Relaxed structures: R-3m Sb2Te3(0001) on F-43m InP(111)A

4 cells of Sb2Te3(0001) on 4 of InP(111)A, with [11-20] along [10-1]; the film is strained by −2.8% and −2.8% in the plane and +2.9% along its normal. The learned potential PET-MAD placed the film on the substrate, for up to three pairs of terminations. DFT then relaxed up to 6 Å on each side of the interface, with the rest of the substrate held and the rest of the film rigid, and the same atoms of each slab alone.

The interface (28 In, 28 P, 24 Sb and 36 Te atoms), relaxed in r2SCAN+rVV10:
116
Lattice="8.3241 0 0 4.162 7.2089 0 0 0 67.2" pbc="T T F"
In 2.091 1.188 6.618
P 10.403 6.006 7.697
P 4.054 2.339 7.913
P 8.445 2.329 7.905
P 6.247 6.134 7.917
In 6.249 3.601 8.429
In 10.407 3.769 8.84
In 8.472 7.128 8.844
In 12.339 7.119 8.84
P 6.243 3.603 11.124
P 2.084 3.61 11.37
P 4.159 7.205 11.368
P 8.328 7.207 11.37
In 2.081 1.202 12.138
In 6.243 1.202 12.138
In 4.162 4.806 12.138
In 8.324 4.806 12.138
P 2.081 1.202 14.686
P 6.243 1.202 14.686
P 4.162 4.806 14.686
P 8.324 4.806 14.686
In 4.162 2.403 15.536
In 8.324 2.403 15.536
In 6.243 6.007 15.536
In 10.405 6.007 15.536
P 4.162 2.403 18.085
P 8.324 2.403 18.085
P 6.243 6.007 18.085
P 10.405 6.007 18.085
In 0 0 18.934
In 4.162 0 18.934
In 2.081 3.604 18.934
In 6.243 3.604 18.934
P 0 0 21.483
P 4.162 0 21.483
P 2.081 3.604 21.483
P 6.243 3.604 21.483
In 2.081 1.202 22.332
In 6.243 1.202 22.332
In 4.162 4.806 22.332
In 8.324 4.806 22.332
P 2.072 1.196 24.872
P 6.25 1.201 24.872
P 4.165 4.811 24.872
P 8.331 4.81 24.903
In 4.158 2.401 25.685
In 8.322 2.385 25.775
In 6.226 6.015 25.775
In 10.43 6.022 25.779
P 8.312 2.111 28.346
P 4.147 2.395 28.272
P 5.984 6.141 28.348
P 10.687 6.17 28.351
In 6.375 3.679 28.528
In 10.247 3.7 28.524
In 8.328 7.026 28.523
Te 4.189 7.184 31.572
Te 2.098 3.58 31.701
Te 6.266 3.578 31.702
Te 8.345 7.176 31.702
Sb 2.082 1.159 33.407
Sb 6.327 1.154 33.405
Sb 4.2 4.84 33.403
Sb 8.364 4.786 33.465
Te 8.354 2.378 35.447
Te 6.27 5.987 35.446
Te 10.438 5.987 35.443
Te 4.194 2.382 35.461
Sb 2.116 3.585 37.48
Sb 6.278 3.585 37.48
Sb 4.197 7.189 37.48
Sb 8.359 7.189 37.48
Te 2.115 1.181 39.231
Te 6.277 1.181 39.231
Te 4.196 4.786 39.231
Te 8.358 4.786 39.231
Te 4.196 2.383 42.345
Te 8.358 2.383 42.345
Te 6.277 5.988 42.345
Te 10.439 5.988 42.345
Sb 2.117 3.585 44.095
Sb 6.279 3.585 44.095
Sb 4.198 7.189 44.095
Sb 8.36 7.189 44.095
Te 2.115 1.182 46.13
Te 6.277 1.182 46.13
Te 4.196 4.786 46.13
Te 8.358 4.786 46.13
Sb 4.197 2.383 48.165
Sb 8.359 2.383 48.165
Sb 6.278 5.988 48.165
Sb 10.44 5.988 48.165
Te 2.115 3.584 49.916
Te 6.277 3.584 49.916
Te 4.196 7.189 49.916
Te 8.358 7.189 49.916
Te 2.115 1.182 53.031
Te 6.277 1.182 53.031
Te 4.196 4.786 53.031
Te 8.358 4.786 53.031
Sb 4.198 2.384 54.78
Sb 8.36 2.384 54.78
Sb 6.279 5.988 54.78
Sb 10.441 5.988 54.78
Te 2.117 3.583 56.809
Te 6.279 3.583 56.809
Te 4.198 7.187 56.809
Te 8.36 7.187 56.809
Sb 2.12 1.179 58.837
Sb 6.282 1.179 58.837
Sb 4.201 4.783 58.837
Sb 8.363 4.783 58.837
Te 4.201 2.382 60.58
Te 8.363 2.382 60.58
Te 6.282 5.986 60.58
Te 10.444 5.986 60.58

The strained slab of R-3m Sb2Te3(0001) alone (24 Sb and 36 Te atoms), relaxed in r2SCAN+rVV10:
60
Lattice="8.3241 0 0 4.162 7.2089 0 0 0 43.2" pbc="T T F"
Te 2.111 3.576 7.153
Te 6.273 3.576 7.153
Te 4.192 7.18 7.153
Te 8.354 7.18 7.153
Sb 2.112 1.175 8.898
Sb 6.274 1.175 8.898
Sb 4.193 4.78 8.898
Sb 8.355 4.78 8.898
Te 4.19 2.377 10.924
Te 8.352 2.377 10.924
Te 6.271 5.981 10.924
Te 10.433 5.981 10.924
Sb 2.109 3.576 12.947
Sb 6.271 3.576 12.947
Sb 4.19 7.18 12.947
Sb 8.352 7.18 12.947
Te 2.108 1.173 14.698
Te 6.27 1.173 14.698
Te 4.189 4.777 14.698
Te 8.351 4.777 14.698
Te 4.19 2.374 17.813
Te 8.352 2.374 17.813
Te 6.271 5.979 17.813
Te 10.433 5.979 17.813
Sb 2.11 3.576 19.563
Sb 6.272 3.576 19.563
Sb 4.191 7.181 19.563
Sb 8.353 7.181 19.563
Te 2.108 1.173 21.598
Te 6.27 1.173 21.598
Te 4.189 4.777 21.598
Te 8.351 4.777 21.598
Sb 4.19 2.374 23.632
Sb 8.352 2.374 23.632
Sb 6.271 5.979 23.632
Sb 10.434 5.979 23.632
Te 2.108 3.576 25.383
Te 6.27 3.576 25.383
Te 4.189 7.18 25.383
Te 8.351 7.18 25.383
Te 2.109 1.173 28.498
Te 6.271 1.173 28.498
Te 4.19 4.777 28.498
Te 8.352 4.777 28.498
Sb 4.191 2.375 30.248
Sb 8.353 2.375 30.248
Sb 6.272 5.979 30.248
Sb 10.434 5.979 30.248
Te 2.11 3.574 32.276
Te 6.272 3.574 32.276
Te 4.191 7.178 32.276
Te 8.353 7.178 32.276
Sb 2.114 1.17 34.304
Sb 6.276 1.17 34.304
Sb 4.195 4.774 34.304
Sb 8.357 4.774 34.304
Te 4.194 2.373 36.047
Te 8.357 2.373 36.047
Te 6.276 5.978 36.047
Te 10.438 5.978 36.047

The interface (28 In, 28 P, 24 Sb and 36 Te atoms), relaxed in r2SCAN+rVV10:
116
Lattice="8.3241 0 0 4.162 7.2089 0 0 0 67.2" pbc="T T F"
P 4.209 2.432 6.902
P 8.28 2.431 6.899
P 6.242 5.951 6.898
In 0.385 0.223 7.999
In 3.786 0.215 7.992
In 2.081 3.165 7.998
In 6.245 3.604 7.974
P 6.245 3.603 10.536
P 10.407 3.626 10.509
P 8.344 7.197 10.508
P 12.468 7.197 10.509
In 2.082 1.201 11.374
In 6.243 1.217 11.359
In 4.178 4.798 11.359
In 8.311 4.798 11.359
P 2.081 1.202 13.915
P 6.243 1.202 13.915
P 4.162 4.806 13.915
P 8.324 4.806 13.915
In 4.162 2.403 14.764
In 8.324 2.403 14.764
In 6.243 6.007 14.764
In 10.405 6.007 14.764
P 4.162 2.403 17.313
P 8.324 2.403 17.313
P 6.243 6.007 17.313
P 10.405 6.007 17.313
In 0 0 18.163
In 4.162 0 18.163
In 2.081 3.604 18.163
In 6.243 3.604 18.163
P 0 0 20.712
P 4.162 0 20.712
P 2.081 3.604 20.712
P 6.243 3.604 20.712
In 2.081 1.202 21.561
In 6.243 1.202 21.561
In 4.162 4.806 21.561
In 8.324 4.806 21.561
P 2.081 1.202 24.11
P 6.243 1.202 24.11
P 4.162 4.806 24.11
P 8.324 4.806 24.11
In 6.252 6.009 24.802
In 4.161 2.388 24.956
In 8.322 2.409 24.999
In 10.399 6.011 25.084
P 6.179 5.975 27.269
P 4.109 2.306 27.507
P 8.352 2.47 27.582
P 10.377 6.043 27.751
In 6.169 3.617 28.169
In 0.081 0.05 28.387
In 2.154 3.588 28.547
In 8.098 7.142 28.481
P 5.946 7.169 30.352
Te 5.386 4.693 30.685
Te 2.686 2.784 31.241
Te 9.288 6.145 31.592
Te 7.359 2.263 31.733
Sb 0.988 0.491 32.743
Sb 3.283 5.292 33.142
Sb 4.984 1.323 33.26
Sb 7.353 4.724 33.536
Te 6.971 0.186 35.244
Te 9.283 3.659 35.337
Te 5.046 3.756 35.332
Te 2.989 0.078 35.472
Sb 2.966 2.504 37.376
Sb 7.128 2.504 37.376
Sb 5.047 6.108 37.376
Sb 9.209 6.108 37.376
Te 0.884 1.303 39.127
Te 5.046 1.303 39.127
Te 2.965 4.907 39.127
Te 7.127 4.907 39.127
Te 2.966 0.101 42.242
Te 7.127 0.101 42.242
Te 5.046 3.705 42.242
Te 9.209 3.705 42.242
Sb 2.967 2.503 43.992
Sb 7.129 2.503 43.992
Sb 5.048 6.108 43.992
Sb 9.21 6.108 43.992
Te 0.884 1.303 46.027
Te 5.046 1.303 46.027
Te 2.965 4.907 46.027
Te 7.127 4.907 46.027
Sb 2.966 0.101 48.061
Sb 7.128 0.101 48.061
Sb 5.047 3.705 48.061
Sb 9.209 3.705 48.061
Te 2.965 2.504 49.812
Te 7.127 2.504 49.812
Te 5.046 6.109 49.812
Te 9.208 6.109 49.812
Te 0.884 1.302 52.927
Te 5.046 1.302 52.927
Te 2.966 4.907 52.927
Te 7.128 4.907 52.927
Sb 2.967 0.101 54.677
Sb 7.129 0.101 54.677
Sb 5.048 3.705 54.677
Sb 9.21 3.705 54.677
Te 2.967 2.506 56.705
Te 7.129 2.506 56.705
Te 5.048 6.111 56.705
Te 9.21 6.111 56.705
Sb 0.89 1.305 58.733
Sb 5.052 1.305 58.733
Sb 2.971 4.91 58.733
Sb 7.133 4.91 58.733
Te 2.97 0.102 60.476
Te 7.132 0.102 60.476
Te 5.051 3.707 60.476
Te 9.213 3.707 60.476
